Relaxed structures: Pmmn RuB2(001) on R3c LiNbO3(11-20)

3 cells of RuB2(001) on 1 of LiNbO3(11-20), with [1-10] along [1-10-1]; the film is strained by +3.2% and −0.8% in the plane and −0.3% along its normal. The learned potential PET-MAD placed the film on the substrate, for up to three pairs of terminations. DFT then relaxed up to 6 Å on each side of the interface, with the rest of the substrate held and the rest of the film rigid, and the same atoms of each slab alone.

The strained slab of Pmmn RuB2(001) alone (36 B and 18 Ru atoms), relaxed in r2SCAN+rVV10:
54
Lattice="5.4703 0 0 0.6924 7.4553 0 0 0 24" pbc="T T F"
Ru 4.671 1.086 6.697
Ru 3.078 3.571 6.697
Ru 1.486 6.056 6.697
B 1.2 0.615 7.39
B 2.671 1.558 7.39
B 5.078 3.1 7.39
B 1.079 4.043 7.39
B 3.485 5.585 7.39
B 4.957 6.528 7.39
B 3.88 0.582 8.535
B 5.462 1.592 8.534
B 2.287 3.067 8.535
B 3.869 4.077 8.534
B 0.694 5.552 8.535
B 2.277 6.562 8.534
Ru 1.936 1.086 9.404
Ru 0.343 3.571 9.404
Ru 4.221 6.056 9.404
Ru 4.67 1.087 10.592
Ru 3.078 3.572 10.592
Ru 1.485 6.058 10.592
B 1.163 0.6 11.451
B 2.707 1.574 11.451
B 5.04 3.085 11.451
B 1.114 4.059 11.451
B 3.448 5.57 11.451
B 4.992 6.545 11.451
B 3.898 0.601 12.551
B 5.445 1.574 12.551
B 2.305 3.086 12.551
B 3.852 4.059 12.551
B 0.713 5.572 12.551
B 2.259 6.544 12.551
Ru 1.936 1.088 13.408
Ru 0.344 3.573 13.408
Ru 4.221 6.058 13.408
Ru 4.675 1.082 14.577
Ru 3.082 3.567 14.577
Ru 1.489 6.052 14.577
B 1.143 0.574 15.469
B 2.732 1.593 15.469
B 5.021 3.059 15.469
B 1.14 4.078 15.469
B 3.428 5.544 15.469
B 5.018 6.563 15.469
B 3.957 0.623 16.61
B 5.394 1.542 16.61
B 2.364 3.108 16.61
B 3.802 4.027 16.61
B 0.771 5.593 16.61
B 2.209 6.512 16.61
Ru 1.938 1.083 17.281
Ru 0.346 3.568 17.281
Ru 4.223 6.053 17.281

The interface (36 B, 16 Li, 16 Nb, 48 O and 18 Ru atoms), relaxed in r2SCAN+rVV10:
134
Lattice="5.4703 0 0 0.6924 7.4553 0 0 0 46.08" pbc="T T F"
O 4.634 2.167 6.572
O 4.815 6.324 7.229
O 1.183 4.056 7.458
Nb 0.298 2.277 7.866
O 0.869 0.359 8.062
Nb 0.796 5.881 8.107
Li 3.474 7.313 8.198
Li 2.99 3.81 8.318
O 2.825 5.597 9.048
O 4.559 2.819 9.179
O 1.863 2.665 9.636
O 5.57 5.579 9.801
O 3.444 0.346 10.025
Li 0.363 3.649 10.65
Nb 3.254 2.105 10.699
Nb 3.614 5.847 10.713
Li 6.062 7.437 10.86
O 3.695 4.085 11.352
O 5.201 1.8 11.609
O 2.165 6.519 11.696
O 4.912 6.498 12.274
O 2.447 1.79 12.36
O 0.981 4.075 12.603
Li 2.739 0.002 13.266
Nb 0.548 2.104 13.266
Li 3.085 3.73 13.266
Nb 0.894 5.832 13.266
O 0.635 0.347 13.93
O 2.791 5.518 14.169
O 4.56 2.759 14.256
O 1.825 2.759 14.833
O 5.526 5.518 14.92
O 3.37 0.347 15.159
Li 0.004 0.002 15.823
Nb 3.283 2.104 15.823
Li 0.35 3.73 15.823
Nb 3.63 5.832 15.823
O 3.716 4.075 16.486
O 5.18 1.791 16.725
O 2.171 6.486 16.813
O 4.906 6.486 17.389
O 2.445 1.791 17.476
O 0.981 4.075 17.715
Li 2.739 0.002 18.379
Nb 0.548 2.104 18.379
Li 3.085 3.73 18.379
Nb 0.894 5.832 18.379
O 0.635 0.347 19.042
O 2.791 5.518 19.281
O 4.56 2.759 19.369
O 1.825 2.759 19.945
O 5.526 5.518 20.032
O 3.37 0.347 20.271
Li 0.004 0.002 20.935
Nb 3.283 2.104 20.935
Li 0.35 3.73 20.935
Nb 3.63 5.832 20.935
O 3.716 4.075 21.599
O 5.202 1.815 21.836
O 2.172 6.476 21.944
O 4.892 6.503 22.536
O 2.502 1.779 22.589
O 0.999 4.129 22.885
Li 3.318 7.449 23.337
Nb 0.585 2.149 23.489
Nb 0.867 5.884 23.544
Li 3.197 3.625 23.657
O 0.701 0.343 24.147
O 2.834 5.603 24.452
O 4.724 2.715 24.56
O 2.011 2.759 24.995
O 5.453 5.62 25.215
Li 5.485 0.319 25.973
Li 5.591 3.642 25.979
Nb 3.573 5.923 26.109
O 3.517 0.468 26.283
Nb 2.668 2.182 26.654
O 3.637 4.027 26.669
O 1.971 6.563 26.779
O 0.845 2.012 27.034
Ru 5.365 1.519 28.784
Ru 3.73 3.992 28.768
Ru 2.134 6.47 28.798
B 1.899 0.999 29.54
B 3.336 1.95 29.475
B 5.721 3.572 29.52
B 1.736 4.47 29.533
B 4.188 6.034 29.503
B 5.618 7.016 29.568
B 4.55 1.031 30.684
B 0.646 2.02 30.651
B 2.968 3.496 30.652
B 4.505 4.508 30.653
B 1.386 5.986 30.687
B 2.929 6.963 30.677
Ru 2.6 1.515 31.537
Ru 1.002 4 31.535
Ru 4.886 6.493 31.545
Ru 5.328 1.516 32.732
Ru 3.741 3.998 32.731
Ru 2.152 6.489 32.741
B 1.826 1.03 33.588
B 3.37 2.004 33.588
B 5.704 3.515 33.588
B 1.778 4.489 33.588
B 4.111 6 33.588
B 5.656 6.974 33.588
B 4.562 1.031 34.688
B 0.638 2.004 34.687
B 2.969 3.516 34.688
B 4.516 4.489 34.687
B 1.376 6.001 34.688
B 2.923 6.974 34.687
Ru 2.6 1.518 35.545
Ru 1.007 4.003 35.545
Ru 4.885 6.488 35.545
Ru 5.338 1.512 36.714
Ru 3.746 3.997 36.714
Ru 2.153 6.482 36.714
B 1.806 1.004 37.606
B 3.396 2.022 37.606
B 5.684 3.489 37.606
B 1.803 4.508 37.606
B 4.091 5.974 37.606
B 5.681 6.993 37.606
B 4.62 1.053 38.747
B 0.587 1.972 38.747
B 3.027 3.538 38.747
B 4.465 4.457 38.747
B 1.435 6.023 38.747
B 2.872 6.942 38.747
Ru 2.602 1.512 39.418
Ru 1.009 3.998 39.418
Ru 4.887 6.483 39.418
